Relaxed structures: amorphous SiO2/HfO2 with an oxide layer of 75% Ge and 25% Ga

Each slab has the added oxide between SiO2 below and HfO2 above. Learned potentials melted, quenched and relaxed it. DFT then relaxed only its middle, for up to 12 steps.

A slab (Ga2Ge6Hf24O111Si24), relaxed in r2SCAN:
167
Lattice="10.5 0 0 0 10.5 0 0 0 29" pbc="T T F"
O 7.79 6.24 5.268
O 4.939 6.402 5.319
O 10.41 6.859 5.258
O 6.233 4.165 5.493
O 9.533 4.225 5.598
O 2.525 7.428 5.643
O 0.733 9.463 5.629
O 2.498 0.951 5.808
Si 6.339 5.727 5.823
O 10.414 1.648 5.914
O 7.831 2.153 5.889
Si 9.263 5.832 5.85
Si 0.988 7.881 5.978
O 5.089 1.95 6.052
Si 1.001 0.464 6.256
Si 9.294 2.764 6.324
Si 6.422 2.822 6.36
Si 3.802 6.824 6.435
Si 3.625 1.691 6.719
O 2.949 3.075 7.206
O 6.349 5.993 7.429
O 4.55 7.909 7.4
O 3.467 5.588 7.468
O 9.305 6.053 7.474
O 0.857 7.606 7.58
O 1.061 4.887 7.817
O 0.977 0.293 7.861
O 9.174 3.035 7.947
O 6.599 3.22 7.947
O 7.126 8.416 7.904
O 3.947 0.714 7.953
Si 2.572 4.368 8.08
Si 5.906 7.375 8.135
Si 0.24 6.236 8.21
O 9.079 9.995 8.593
O 6.504 0.295 8.698
Si 7.905 3.385 8.924
Si 7.565 9.588 8.923
Si 0.105 10.208 9.042
Si 5.003 0.763 9.164
O 2.968 4.098 9.591
O 7.908 4.762 9.749
O 5.634 7.263 9.723
O 0.189 6.379 9.811
O 4.784 2.212 9.914
O 7.746 2.166 9.976
O 4.592 10.092 10.174
O 2.271 1.697 10.406
O 7.557 8.88 10.393
O 0.825 9.984 10.403
Si 3.412 2.871 10.547
Si 6.474 7.786 11.03
Si 7.85 4.989 11.392
Si 0.28 5.956 11.416
Ge 1.959 0.479 11.608
Si 7.39 1.994 11.567
O 1.477 4.935 11.696
O 7.068 6.41 11.671
O 9.384 5.233 11.825
Si 5 10.21 11.751
O 6.116 0.944 11.899
O 8.748 1.249 11.997
O 7.231 3.586 12.01
O 3.457 3.353 12.069
O 5.617 8.724 12.072
O 0.549 7.293 12.265
O 3.472 10.46 12.367
O 0.792 0.95 12.754
O 9.694 9.4 12.771
Si 2.431 4.373 12.924
Si 9.726 0.489 13.05
O 3.347 5.574 13.503
Si 10.447 8.163 13.51
O 1.551 3.657 14.033
O 9.26 7.309 14.185
O 9.225 0.895 14.467
O 1.067 8.665 14.53
O 8.241 4.53 14.675
Ge 3.733 5.878 15.204
Ge 8.888 6.023 15.289
O 5.36 5.426 15.547
O 3.302 7.532 15.534
O 7.355 2.098 15.651
Ga 1.088 3.951 15.819
Ge 2.149 8.779 15.942
Ge 8.312 0.589 15.961
Ge 8.535 3.331 15.961
O 10.169 2.783 16.086
O 10.366 5.473 16.085
O 7.507 6.814 16.074
O 2.978 10.268 16.119
O 2.731 4.836 16.217
O 7.039 9.858 16.232
O 9.612 9.773 16.355
Ga 8.322 8.41 16.684
Hf 6.167 5.43 17.385
O 8.15 4.166 17.563
O 1.481 8.844 17.667
O 8.473 1.186 17.755
O 4.535 6.486 17.834
O 9.26 7.095 17.781
O 4.897 1.161 17.934
O 1.306 3.792 17.958
O 4.891 3.969 18.022
O 1.329 0.953 18.062
O 1.418 6.293 18.128
O 4.851 9.126 18.06
Hf 3.206 10.487 18.17
Hf 10.203 5.324 18.307
Hf 6.453 10.349 18.337
Hf 10.146 10.408 18.336
Hf 3.074 5.117 18.372
O 8.237 9.251 18.415
O 6.731 6.649 19.037
Hf 1.328 2.425 19.5
Hf 4.927 2.552 19.487
Hf 8.28 2.62 19.494
Hf 1.425 7.722 19.547
Hf 4.847 7.728 19.491
Hf 8.409 7.652 19.605
O 6.68 1.33 19.706
O 3.14 1.429 19.684
O 9.998 1.38 19.758
O 9.969 3.901 19.845
O 3.144 6.583 19.889
O 10.283 9.115 19.909
O 3.026 9.151 19.878
O 6.676 3.829 19.992
O 3.066 3.87 19.966
O 10.122 6.515 19.977
O 6.47 9.065 20.04
O 1.35 2.722 21.631
O 4.848 2.721 21.631
O 8.348 2.722 21.632
O 1.347 7.972 21.632
O 4.849 7.972 21.634
O 8.348 7.972 21.634
O 1.352 5.247 21.824
O 4.848 5.247 21.828
O 8.35 5.245 21.831
O 1.35 10.497 21.827
O 4.851 10.496 21.827
O 8.348 10.496 21.832
Hf 3.1 4.133 22.116
Hf 6.598 4.133 22.116
Hf 10.1 4.133 22.115
Hf 3.099 9.384 22.116
Hf 6.599 9.383 22.121
Hf 10.099 9.382 22.119
Hf 1.35 1.469 23.214
Hf 4.85 1.468 23.215
Hf 8.349 1.468 23.216
Hf 1.351 6.717 23.214
Hf 4.849 6.718 23.217
Hf 8.35 6.718 23.217
O 3.101 0.321 23.641
O 6.598 0.32 23.645
O 10.1 0.32 23.641
O 3.099 2.761 23.587
O 6.595 2.76 23.587
O 10.1 2.759 23.585
O 3.1 5.57 23.643
O 6.598 5.571 23.641
O 10.102 5.568 23.64
O 3.095 8.011 23.586
O 6.599 8.01 23.592
O 10.099 8.008 23.589

A slab (Ga2Ge6Hf24O111Si24), relaxed in r2SCAN:
167
Lattice="10.5 0 0 0 10.5 0 0 0 29" pbc="T T F"
O 7.074 5.351 5.249
O 8.519 3.264 5.32
O 4.987 6.878 5.409
O 9.658 9.838 5.44
O 0.181 1.954 5.588
O 0.359 4.674 5.601
O 10.15 7.222 5.612
O 5.812 2.971 5.687
O 3.707 4.437 5.723
O 2.232 6.563 5.679
O 7.643 7.976 5.689
Si 7.146 3.866 5.917
Si 6.57 6.749 5.899
Si 9.993 3.36 6.011
Si 3.713 6.039 6.072
Si 9.18 8.419 6.116
Si 0.029 0.477 6.24
Si 0.732 6.16 6.18
O 3.584 1.677 6.332
Si 4.358 3.107 6.421
O 1.559 10.446 6.448
Si 2.772 0.63 7.29
O 7.267 3.893 7.542
O 6.54 6.491 7.487
O 9.819 3.483 7.623
O 9.779 0.637 7.684
O 3.912 6.239 7.676
O 9.44 8.628 7.735
O 0.684 6.24 7.81
O 3.672 9.899 7.892
O 4.418 3.445 7.991
O 2.139 1.494 8.518
Si 8.556 4.02 8.497
Si 5.299 6.483 8.499
O 8.817 5.601 8.82
Si 9.726 9.904 8.761
O 5.192 8.013 9.107
Si 10.364 6.127 9.204
Si 4.225 9.303 9.316
Si 4.569 3.87 9.518
O 8.296 2.762 9.599
O 5.365 5.304 9.611
O 0.615 10.103 9.557
O 8.575 10.456 9.744
Si 1.316 1.08 9.837
O 4.869 0.056 10.148
O 0.436 2.402 10.101
O 0.69 5.091 10.124
O 10.274 7.468 10.132
O 5.412 2.68 10.163
O 3.156 3.897 10.284
O 3.002 8.798 10.262
Si 8.314 1.37 10.526
Si 5.422 1.314 11.003
O 2.194 0.678 11.145
O 6.959 1.019 11.29
Ge 1.942 4.645 11.256
Si 10.229 2.974 11.48
O 9.109 4.178 11.602
Si 2.46 9.615 11.556
O 9.351 1.635 11.797
Ge 10.296 7.878 11.856
O 2.604 5.934 12.191
O 8.791 8.636 12.155
O 1.161 8.908 12.195
O 1.048 3.51 12.294
O 4.787 1.688 12.471
O 6.737 3.418 12.739
Si 7.962 4.48 12.712
O 7.407 5.958 12.713
O 3.617 9.675 12.681
O 10.488 6.588 13.123
Ga 7.622 7.709 13.199
O 6.01 8.5 13.171
Si 5.362 2.898 13.401
O 4.35 4.098 13.62
Ga 3.449 5.619 13.741
Si 4.612 8.962 13.71
O 8.763 4.079 14.095
O 3.744 7.599 14.18
Ge 10.077 6.999 14.79
O 5.65 2.287 14.933
O 8.51 7.684 14.883
O 4.795 10.018 14.966
O 2.745 5.688 15.478
O 0.891 7.932 15.496
Si 8.744 4.453 15.623
Ge 2.588 7.436 15.603
Ge 5.516 0.815 15.807
O 9.963 5.537 15.945
O 7.301 0.44 16.134
O 7.307 4.69 16.258
O 9.522 3.118 16.412
O 3.41 8.515 16.63
Ge 8.353 1.79 16.71
O 4.913 0.778 17.501
O 7.425 2.608 17.913
O 9.077 0.734 17.969
O 1.762 3.409 17.973
O 5.018 3.447 18.032
O 1.718 5.934 18.035
O 1.666 0.565 18.109
Hf 0.115 4.684 18.071
O 5.117 5.955 18.076
O 8.805 8.582 18.058
Hf 6.728 4.635 18.223
O 1.537 8.62 18.221
O 5.376 8.827 18.188
Hf 3.36 9.684 18.215
O 8.709 5.46 18.298
Hf 3.403 4.614 18.411
Hf 7.114 9.656 18.375
Hf 10.489 9.739 18.607
O 10.21 3.107 19.364
Hf 1.654 1.981 19.492
Hf 5.116 2.028 19.501
Hf 8.732 7.062 19.596
Hf 1.683 7.204 19.638
Hf 5.241 7.285 19.592
Hf 8.504 2.091 19.69
O 6.931 0.564 19.835
O 3.458 8.335 19.762
O 3.565 0.601 19.927
O 3.389 3.126 19.863
O 7.084 8.334 19.883
O 0.046 5.764 19.969
O 6.89 5.866 19.998
O 10.384 8.305 20.035
O 10.432 0.611 20.105
O 6.837 3.206 20.052
O 3.408 5.817 20.053
O 1.685 1.698 21.698
O 5.19 1.695 21.698
O 8.687 1.698 21.701
O 1.684 6.949 21.7
O 5.189 6.946 21.695
O 8.69 6.947 21.695
O 1.688 4.42 21.895
O 5.188 4.418 21.888
O 8.689 4.418 21.897
O 1.687 9.671 21.897
O 5.189 9.667 21.891
O 8.687 9.67 21.892
Hf 3.439 0.283 22.18
Hf 6.938 0.285 22.182
Hf 10.436 0.285 22.184
Hf 3.438 5.534 22.179
Hf 6.939 5.533 22.178
Hf 10.438 5.535 22.184
Hf 1.688 2.947 23.284
Hf 5.188 2.948 23.281
Hf 8.687 2.947 23.288
Hf 1.687 8.197 23.285
Hf 5.188 8.196 23.281
Hf 8.687 8.196 23.281
O 3.437 1.651 23.653
O 6.938 1.652 23.657
O 10.438 1.653 23.659
O 3.439 4.093 23.706
O 6.934 4.095 23.708
O 10.438 4.095 23.711
O 3.44 6.9 23.654
O 6.939 6.902 23.651
O 10.436 6.902 23.658
O 3.439 9.342 23.708
O 6.937 9.344 23.709
O 10.435 9.345 23.709

A slab (Ga2Ge6Hf24O111Si24), relaxed in r2SCAN:
167
Lattice="10.5 0 0 0 10.5 0 0 0 29" pbc="T T F"
O 1.726 0.815 5.213
O 8.563 4.352 5.267
O 8.873 7.211 5.347
O 9.904 9.843 5.335
O 4.494 1.259 5.412
O 7.326 1.817 5.537
O 9.898 2.016 5.572
O 2.766 3.223 5.595
O 5.592 3.574 5.819
Si 0.227 0.651 5.876
Si 2.967 1.622 5.906
Si 8.208 5.837 5.923
O 6.58 5.995 5.876
Si 8.563 2.838 5.953
Si 5.797 2.002 6.08
O 1.761 5.754 6.099
Si 9.53 8.482 6.162
Si 2.728 4.519 6.548
Si 5.654 4.928 6.684
O 0.451 7.987 6.716
O 4.114 5.325 6.81
Si 1.43 6.865 7.25
O 8.553 8.902 7.375
O 0.432 0.506 7.491
O 2.876 1.287 7.5
O 8.64 5.703 7.494
O 8.455 3.114 7.566
O 5.712 1.647 7.651
O 2.737 7.598 7.881
O 2.188 3.916 7.964
O 6.353 4.644 8.13
O 4.379 9.638 8.099
Si 7.969 4.474 8.341
Si 1.719 0.686 8.475
O 0.811 6.047 8.502
Si 5.351 0.359 8.591
O 6.681 10.021 8.793
Si 3.258 8.745 8.853
Si 8.082 9.222 8.873
Si 1.747 4.91 9.2
O 2.051 9.769 9.163
O 1.464 1.677 9.736
O 9.279 9.928 9.698
O 8.412 4.299 9.832
O 7.639 7.898 9.764
O 4.745 0.96 9.961
O 3.072 5.475 9.979
O 3.704 8.045 10.248
O 0.743 4.264 10.252
O 5.609 6.297 10.452
Si 4.027 6.525 10.771
Si 6.931 7.103 10.979
Si 1.455 1.427 11.35
Si 9.705 9.765 11.267
Si 8.189 4.503 11.403
O 10.393 8.274 11.414
Si 4.413 0.854 11.533
O 8.021 6.085 11.612
O 0.25 0.426 11.699
O 2.838 0.728 11.785
O 6.899 3.692 11.849
Si 0.526 4.181 11.842
O 1.33 2.816 12.217
O 9.469 3.931 12.184
O 8.386 9.983 12.152
O 5.151 10.08 12.16
O 4.954 2.133 12.312
O 6.457 7.913 12.289
O 3.817 6.381 12.381
O 0.916 5.626 12.496
Ge 0.406 7.293 12.764
Si 6.232 2.815 13.006
Si 5.713 9.001 13.171
O 1.847 8.049 13.408
Ga 8.054 0.234 13.752
O 7.258 1.84 13.765
Ge 3.31 7.207 13.847
O 9.597 7.381 13.922
O 5.593 3.835 14.101
O 4.579 8.407 14.175
O 6.647 9.585 14.387
O 9.316 10.202 14.937
Ge 9.534 8.507 15.254
O 3.277 6.529 15.419
Ge 5.324 3.299 15.712
O 1.064 3.681 15.875
O 9.041 5.171 15.904
O 6.048 6.549 15.862
O 1.869 0.705 16.049
O 4.681 1.713 16.047
O 0.591 8.441 16.053
O 8.171 7.883 16.231
O 3.842 4.091 16.32
Hf 5.976 8.72 16.286
Ge 7.681 6.104 16.38
Hf 2.444 2.504 16.622
O 6.628 3.944 16.645
Ge 1.029 9.937 16.846
O 4.351 9.602 16.957
Hf 4.211 5.945 17.09
Hf 10.166 4.08 17.182
O 6.901 10.201 17.365
O 10.068 10.47 17.654
O 8.784 2.805 17.909
Hf 5.064 0.776 17.975
O 5.28 7.543 18.02
O 7.676 5.888 18.141
O 1.07 2.762 18.2
Hf 8.411 0.816 18.327
O 2.736 6.539 18.28
O 1.798 9.434 18.337
O 3.557 2.189 18.419
Hf 6.938 3.8 18.674
O 5.223 4.913 18.78
O 10.351 5.33 18.777
O 6.582 1.84 18.882
Hf 3.676 8.627 19.005
O 4.465 10.32 19.513
Ga 8.852 6.388 19.62
Hf 2.155 2.549 19.796
Hf 1.384 6.274 19.791
O 10.231 7.67 19.751
Hf 5.949 6.526 19.936
O 9.175 0.306 20.014
Hf 0.422 9.647 19.976
O 2.232 4.479 20.342
O 7.706 4.737 20.278
O 7.58 7.593 20.284
O 1.79 0.716 20.354
O 2.095 8.093 20.367
O 4.561 7.669 20.482
O 0.948 2.61 22
O 6.198 2.61 22.006
O 0.946 6.111 22.002
O 6.196 6.112 22.007
O 0.946 9.609 22.001
O 6.195 9.611 22.007
O 3.477 2.61 22.2
O 8.725 2.611 22.204
O 3.475 6.11 22.2
O 8.723 6.113 22.204
O 3.474 9.611 22.201
O 8.723 9.611 22.204
Hf 2.363 0.861 22.484
Hf 7.612 0.862 22.492
Hf 2.364 4.359 22.485
Hf 7.613 4.361 22.49
Hf 2.362 7.86 22.485
Hf 7.61 7.862 22.494
Hf 4.949 2.609 23.59
Hf 10.201 2.61 23.588
Hf 4.946 6.109 23.591
Hf 10.199 6.111 23.588
Hf 4.946 9.61 23.591
Hf 10.199 9.61 23.588
O 0.994 0.861 23.956
O 3.801 0.861 24.014
O 6.243 0.86 23.963
O 9.054 0.862 24.017
O 0.995 4.358 23.956
O 3.803 4.36 24.015
O 6.243 4.36 23.961
O 9.055 4.363 24.016
O 0.994 7.861 23.959
O 3.801 7.86 24.013
O 6.242 7.86 23.966
O 9.054 7.862 24.017

A slab (Ga2Ge6Hf24O111Si24), relaxed in r2SCAN:
167
Lattice="10.5 0 0 0 10.5 0 0 0 29" pbc="T T F"
O 9.453 1.031 5.328
O 2.692 1.472 5.341
O 0.976 9.902 5.32
O 9.105 8.671 5.527
O 3.424 9.337 5.514
O 3.265 4.152 5.563
O 4.354 6.725 5.587
O 8.498 3.562 5.71
Si 9.963 10.041 5.84
Si 2.359 10.477 5.936
O 0.69 3.065 5.959
O 5.934 4.643 5.998
Si 9.647 2.476 6.123
Si 2.338 2.895 6.091
O 8.193 6.123 6.054
Si 4.397 5.188 6.201
Si 4.208 8.184 6.334
Si 7.524 4.675 6.438
O 5.645 8.907 6.612
Si 8.807 7.499 6.66
O 10.143 7.243 7.523
O 9.979 10.101 7.462
O 2.252 0.192 7.568
O 2.799 2.696 7.648
O 9.347 2.107 7.686
O 3.351 7.867 7.687
O 7.481 0.161 7.814
O 3.961 5.355 7.77
O 7.769 8.031 7.767
Si 6.704 9.219 7.797
O 7.533 4.379 8.025
Si 9.003 0.622 8.244
Si 2.952 1.328 8.512
Si 3.072 6.487 8.522
O 1.5 6.109 8.655
O 4.458 0.77 8.776
Si 0.209 6.987 9.033
O 5.979 9.133 9.228
Si 7.171 4.106 9.605
O 9.382 0.495 9.761
O 2.111 1.703 9.817
O 6.797 2.522 9.879
O 0.576 8.307 9.94
Si 4.984 10.195 9.889
O 3.498 6.729 10.04
O 9.826 6.161 10.076
O 6.052 5.159 10.201
O 3.808 9.344 10.542
O 8.428 4.201 10.619
O 5.74 0.484 11.108
Si 3.678 7.85 11.182
Si 9.768 0.829 11.275
Si 6.861 1.724 11.305
Si 1.83 2.162 11.335
Si 8.999 5.553 11.328
O 0.221 2.099 11.535
Si 0.743 8.593 11.537
Si 6.179 6.064 11.601
O 7.736 6.576 11.587
O 2.226 3.682 11.806
O 5.106 7.309 11.79
O 0.212 10.114 11.799
O 8.277 1.135 11.859
O 2.238 8.072 11.974
O 2.792 1.194 12.171
O 6.098 2.412 12.523
O 9.793 5.117 12.648
O 10.201 7.852 12.578
O 6.076 5.127 12.9
Hf 4.533 1.263 13.045
Si 2.675 4.046 13.326
O 4.37 9.772 13.398
O 3.432 5.414 13.552
O 3.797 2.966 13.897
Si 10.057 7.777 14.173
Ga 10.373 4.849 14.316
O 1.441 3.846 14.416
Hf 5.14 4.755 14.549
O 0.599 6.623 14.727
O 8.676 7.112 14.732
O 6.875 9.024 14.662
Ge 5.274 9.678 14.839
O 5.522 0.943 15.019
O 8.811 1.06 15.015
O 1.286 1.201 15.006
O 0.021 9.097 15.023
O 6.442 3.475 15.4
O 5.838 6.496 15.435
Ge 10.356 0.368 15.47
Ge 7.218 7.562 15.535
O 9.385 4.283 15.706
Ga 2.082 2.631 15.94
Hf 7.208 1.776 15.961
O 3.679 3.962 16.229
O 3.375 6.828 16.153
O 4.532 9.264 16.343
Hf 1.575 7.289 16.466
O 10.283 0.337 17.217
O 2.986 1.568 17.281
Ge 9.697 3.791 17.332
O 6.977 7.769 17.285
O 0.779 2.941 17.383
Hf 4.849 7.215 17.399
O 6.811 0.217 17.474
O 1.073 5.746 17.498
O 8.379 2.532 17.606
Ge 4.574 3.762 17.713
O 1.785 8.823 17.704
Hf 4.625 0.305 17.835
O 5.566 2.279 17.811
O 5.61 5.231 17.901
O 8.99 4.945 18.476
O 9.124 8.547 18.641
O 4.784 8.869 18.667
Ge 9.978 10.063 18.731
O 3.503 6.75 18.909
O 3.359 3.723 19.001
Hf 2.021 1.992 19.094
Hf 7.197 9.099 19.068
Hf 7.227 1.81 19.221
Hf 7.248 5.419 19.247
Hf 1.932 5.454 19.284
O 3.311 0.301 19.375
Hf 2.744 8.701 19.407
O 8.563 0.307 19.536
O 0.806 0.227 19.697
O 6.519 7.228 19.739
O 6.014 0.293 19.771
O 0.956 3.677 19.814
O 6.524 3.673 19.803
O 1.18 7.253 19.856
O 2.167 1.97 21.407
O 7.417 1.969 21.408
O 2.167 5.463 21.405
O 7.416 5.466 21.41
O 2.165 8.969 21.402
O 7.414 8.967 21.407
O 4.889 1.965 21.596
O 10.139 1.972 21.603
O 4.888 5.462 21.601
O 10.137 5.468 21.601
O 4.887 8.963 21.599
O 10.137 8.969 21.603
Hf 0.753 0.22 21.889
Hf 6.004 0.215 21.889
Hf 0.756 3.72 21.891
Hf 6.006 3.714 21.889
Hf 0.751 7.217 21.886
Hf 6.002 7.213 21.89
Hf 3.421 1.963 22.99
Hf 8.669 1.969 22.994
Hf 3.418 5.461 22.99
Hf 8.669 5.466 22.994
Hf 3.415 8.963 22.988
Hf 8.666 8.966 22.993
O 2.123 0.215 23.362
O 4.565 0.214 23.412
O 7.372 0.217 23.365
O 9.814 0.219 23.414
O 2.126 3.718 23.366
O 4.568 3.71 23.415
O 7.375 3.717 23.366
O 9.818 3.72 23.419
O 2.121 7.218 23.358
O 4.562 7.212 23.414
O 7.371 7.22 23.365
O 9.813 7.216 23.415

A slab (Ga2Ge6Hf24O111Si24), relaxed in r2SCAN:
167
Lattice="10.5 0 0 0 10.5 0 0 0 29" pbc="T T F"
O 9.097 1.572 5.212
O 8.231 4.339 5.301
O 7.171 6.848 5.302
O 8.261 9.441 5.358
O 0.413 10.182 5.601
Si 9.341 0.075 5.863
Si 8.939 3.014 6.004
O 5.529 4.785 5.973
Si 7.1 5.345 5.983
Si 7.196 8.347 5.99
O 5.653 8.899 6.008
O 3.192 10.084 5.953
O 5.599 0.946 6.186
O 2.897 3.779 6.425
O 10.487 3.394 6.515
Si 4.717 10.113 6.573
Si 1.708 10.411 6.585
O 1.726 1.472 7.024
O 7.702 2.66 7.028
Si 4.393 4.19 7.031
Si 1.526 3.075 7.089
Si 6.295 1.896 7.325
O 9.164 0.213 7.481
O 7.541 5.536 7.542
O 7.702 8.119 7.519
O 5.116 2.912 7.727
O 1.435 9.415 7.841
O 4.487 10.1 8.182
O 4.138 5.215 8.264
O 6.744 0.899 8.516
Si 7.386 6.855 8.486
O 1.603 3.578 8.622
Si 8.28 0.438 8.801
O 5.848 6.997 8.985
O 1.95 7.223 9.167
Si 1.613 8.795 9.286
O 9.159 1.607 9.461
Si 4.973 5.752 9.553
O 8.31 6.816 9.797
Si 4.26 10.124 9.764
O 8.037 9.807 9.931
O 2.868 9.407 10.08
Si 1.59 3.721 10.236
O 5.976 4.659 10.218
O 0.332 8.993 10.266
O 4.036 1.097 10.366
O 5.453 9.389 10.522
Si 2.349 6.562 10.605
O 1.483 5.24 10.675
O 3.936 6.284 10.67
O 0.265 3.088 10.823
Si 9.382 2.326 10.864
O 8.178 3.36 11.035
O 2.855 3.142 11.072
Si 6.915 9.696 11.116
Si 8.192 7.037 11.417
Si 6.951 4.296 11.48
Si 3.254 1.685 11.66
O 1.815 7.497 11.821
Si 0.4 8.292 11.756
O 9.692 7.254 11.945
O 7.334 8.333 11.88
O 6.839 0.572 11.976
O 9.625 1.219 12.03
O 1.854 0.992 12.149
O 7.53 5.703 12.058
O 6.14 3.433 12.569
Si 0.415 0.58 12.77
O 4.281 1.529 12.916
O 0.323 9.473 12.852
Ge 6.035 1.749 13.027
O 9.044 3.919 14.116
O 0.188 1.108 14.314
O 0.151 6.142 14.316
O 6.722 1.536 14.592
O 2.414 7.516 14.76
Ge 9.202 5.416 15.037
Ga 9.856 2.672 15.091
Si 1.54 6.173 15.139
O 2.346 4.766 15.156
O 7.833 6.494 15.234
O 7.773 9.238 15.349
O 2.549 10.233 15.504
O 3.686 2.387 15.606
Ga 0.906 0.516 15.989
Ge 3.878 0.734 16.054
O 5.262 10.176 16.102
Hf 7.391 0.478 16.186
O 1.038 2.517 16.187
Ge 2.017 8.379 16.267
Ge 2.533 3.598 16.447
Ge 7.757 7.847 16.377
O 0.432 9.234 16.412
O 9.119 1.722 16.469
O 9.685 4.821 16.597
O 1.246 6.661 16.687
O 3.239 8.413 17.547
O 6.402 7.986 17.617
O 3.713 3.843 17.744
O 8.951 7.562 17.655
O 8.348 10.091 17.757
O 3.795 0.831 17.887
O 1.351 4.234 17.947
O 1.081 0.647 17.953
O 6.317 0.919 18.006
O 6.477 4.025 18.073
Hf 10.457 2.535 18.207
Hf 4.997 9.465 18.184
Hf 10.369 5.882 18.302
Hf 5.218 2.601 18.503
Hf 10.202 9.521 18.537
O 0.704 7.775 18.744
O 9.376 3.951 18.966
O 9.438 1.249 19.316
O 3.558 6.105 19.517
Hf 7.582 7.673 19.54
Hf 7.687 0.516 19.613
Hf 2.463 0.775 19.636
Hf 2.627 4.346 19.618
Hf 7.568 4.447 19.65
Hf 2.485 7.729 19.641
O 8.851 6.153 19.679
O 3.664 9.491 19.742
O 1.217 2.48 19.934
O 3.799 2.513 19.944
O 6.249 9.419 19.892
O 8.841 9.226 20.029
O 6.604 2.446 20.091
O 1.091 5.745 20.064
O 6.388 6.072 20.112
O 1.116 9.746 20.113
O 2.273 0.725 21.729
O 7.525 0.732 21.736
O 2.275 4.229 21.73
O 7.525 4.223 21.736
O 2.275 7.727 21.734
O 7.524 7.727 21.735
O 4.997 0.728 21.925
O 10.246 0.726 21.924
O 4.997 4.226 21.928
O 10.247 4.228 21.927
O 4.998 7.726 21.929
O 10.246 7.727 21.928
Hf 0.862 2.477 22.211
Hf 6.115 2.477 22.221
Hf 0.863 5.978 22.216
Hf 6.112 5.976 22.218
Hf 0.862 9.477 22.215
Hf 6.112 9.478 22.216
Hf 3.525 0.725 23.314
Hf 8.778 0.727 23.319
Hf 3.525 4.225 23.317
Hf 8.778 4.226 23.32
Hf 3.526 7.725 23.318
Hf 8.777 7.726 23.319
O 2.231 2.478 23.684
O 4.673 2.474 23.743
O 7.482 2.48 23.698
O 9.926 2.476 23.74
O 2.231 5.977 23.692
O 4.673 5.975 23.743
O 7.482 5.978 23.691
O 9.924 5.977 23.742
O 2.231 9.481 23.689
O 4.672 9.476 23.74
O 7.482 9.48 23.689
O 9.924 9.477 23.742
